Relaxed structures from a DFT study of the aqueous cleavage of the Si-C bond of SiF3-CH2SiH3 (a cluster model of SiC or SiCO) by F⁻; 3 further explicit waters

They can include metastable forms and fragments. Learned potentials proposed many of the starting structures.

The reactants' complex (1 C, 4 F, 11 H, 3 O and 2 Si atoms, charge -1, singlet), relaxed in B3LYP-D4 in a continuum of water:
21
pbc="F F F"
F 3.43 0.392 0.939
Si 1.884 0.708 0.688
F 1.852 2.217 0.155
F 1.231 0.776 2.149
C 1.06 -0.468 -0.407
Si 0.922 -2.261 0.157
F -1.889 0.922 -0.312
O -1.834 0.387 2.225
O -0.739 2.966 -1.415
O -2.493 -1.229 -1.626
H 0.036 -0.08 -0.565
H 1.581 -0.444 -1.381
H 2.268 -2.826 0.423
H 0.266 -3.053 -0.91
H 0.114 -2.343 1.398
H -1.835 0.601 1.25
H -0.904 0.448 2.487
H 0.153 2.994 -1.04
H -1.17 2.177 -0.981
H -1.691 -1.486 -2.103
H -2.241 -0.397 -1.134

The products' complex (1 C, 4 F, 11 H, 3 O and 2 Si atoms, charge -1, singlet), relaxed in B3LYP-D4 in a continuum of water:
21
pbc="F F F"
F 2.161 0.81 0.123
Si 2.279 -0.778 -0.542
F 2.014 -1.373 0.964
F 2.49 -2.353 -1.117
C -1.368 -0.388 1.412
Si -1.935 -1.634 0.141
F 3.838 -0.441 -0.925
O 1.055 -0.52 -1.609
O -0.507 1.748 -1.682
O 0.381 2.775 0.731
H -2.134 0.392 1.555
H -1.189 -0.88 2.382
H -0.924 -2.703 -0.065
H -2.201 -0.986 -1.171
H -3.198 -2.289 0.58
H 1.045 2.057 0.671
H 0.567 0.337 -1.58
H -0.435 0.099 1.094
H -1.414 1.412 -1.613
H -0.192 2.522 1.47
H -0.334 2.195 -0.82

An intermediate (1 C, 4 F, 11 H, 3 O and 2 Si atoms, charge -1, singlet), relaxed in B3LYP-D4 in a continuum of water:
21
pbc="F F F"
F 0.351 -0.828 1.573
Si 0.668 -0.26 0.064
F -0.608 0.277 -0.828
F 0.35 -1.842 -0.549
C 2.391 -0.193 -0.628
Si 2.494 0.539 -2.349
F 0.767 1.333 0.747
O -1.62 1.964 1.942
O -3.16 -0.319 1.612
O -2.36 -2.485 0.016
H 3.035 0.419 0.023
H 2.817 -1.208 -0.681
H 1.987 1.937 -2.367
H 3.9 0.557 -2.831
H 1.689 -0.252 -3.316
H -2.019 2.716 1.478
H -2.598 0.487 1.714
H -0.748 1.834 1.512
H -3.309 -0.63 2.518
H -2.602 -1.709 0.57
H -1.426 -2.336 -0.219

An intermediate (1 C, 4 F, 11 H, 3 O and 2 Si atoms, charge -1, singlet), relaxed in B3LYP-D4 in a continuum of water:
21
pbc="F F F"
F 0.409 -2.485 0.422
Si -0.522 -1.101 0.068
F -1.949 -1.995 0.322
F -1.404 0.351 0.147
C -0.519 -1.267 -1.83
Si 0.762 -0.292 -2.756
F 0.948 -0.161 0.175
O 1.12 2.425 0.835
O -0.528 -0.91 2.097
O -0.291 1.581 3.026
H -1.508 -0.963 -2.214
H -0.398 -2.329 -2.107
H 0.682 1.169 -2.478
H 2.153 -0.733 -2.457
H 0.601 -0.433 -4.236
H -0.451 0.028 2.444
H 0.627 2.977 0.209
H 0.2 -1.41 2.498
H 1.051 1.51 0.479
H 0.175 2.027 2.275
H -1.158 2.012 3.08

An intermediate (1 C, 4 F, 11 H, 3 O and 2 Si atoms, charge -1, singlet), relaxed in B3LYP-D4 in a continuum of water:
21
pbc="F F F"
F -1.925 1.698 -1.233
Si -0.616 1.492 -0.151
F -0.887 3.013 0.428
F 0.616 1.332 1.091
C 0.628 1.22 -1.518
Si 0.793 -0.57 -2.033
F -3.466 -0.92 -0.231
O -0.491 -1.349 2.547
O -1.456 0.205 0.545
O 2.132 -0.731 1.924
H 0.333 1.786 -2.417
H 1.628 1.566 -1.21
H -0.504 -1.115 -2.515
H 1.249 -1.42 -0.901
H 1.783 -0.723 -3.134
H 1.702 0.064 1.54
H -0.732 -2.266 2.347
H -2.64 -0.432 0.068
H -1.054 -0.304 1.297
H 0.484 -1.299 2.401
H 2.422 -1.247 1.156

A reactant or product on its own (1 C, 3 F, 5 H and 2 Si atoms, singlet), relaxed in B3LYP-D4 in a continuum of water:
11
pbc="F F F"
F 0.192 -0.428 2.384
Si 0.651 -1.024 0.973
F -0.305 -2.278 0.713
F 2.1 -1.648 1.229
C 0.609 0.2 -0.362
Si -1.062 0.958 -0.806
H 1.299 1.018 -0.084
H 1.024 -0.279 -1.268
H -1.998 -0.102 -1.254
H -1.639 1.645 0.375
H -0.871 1.939 -1.9
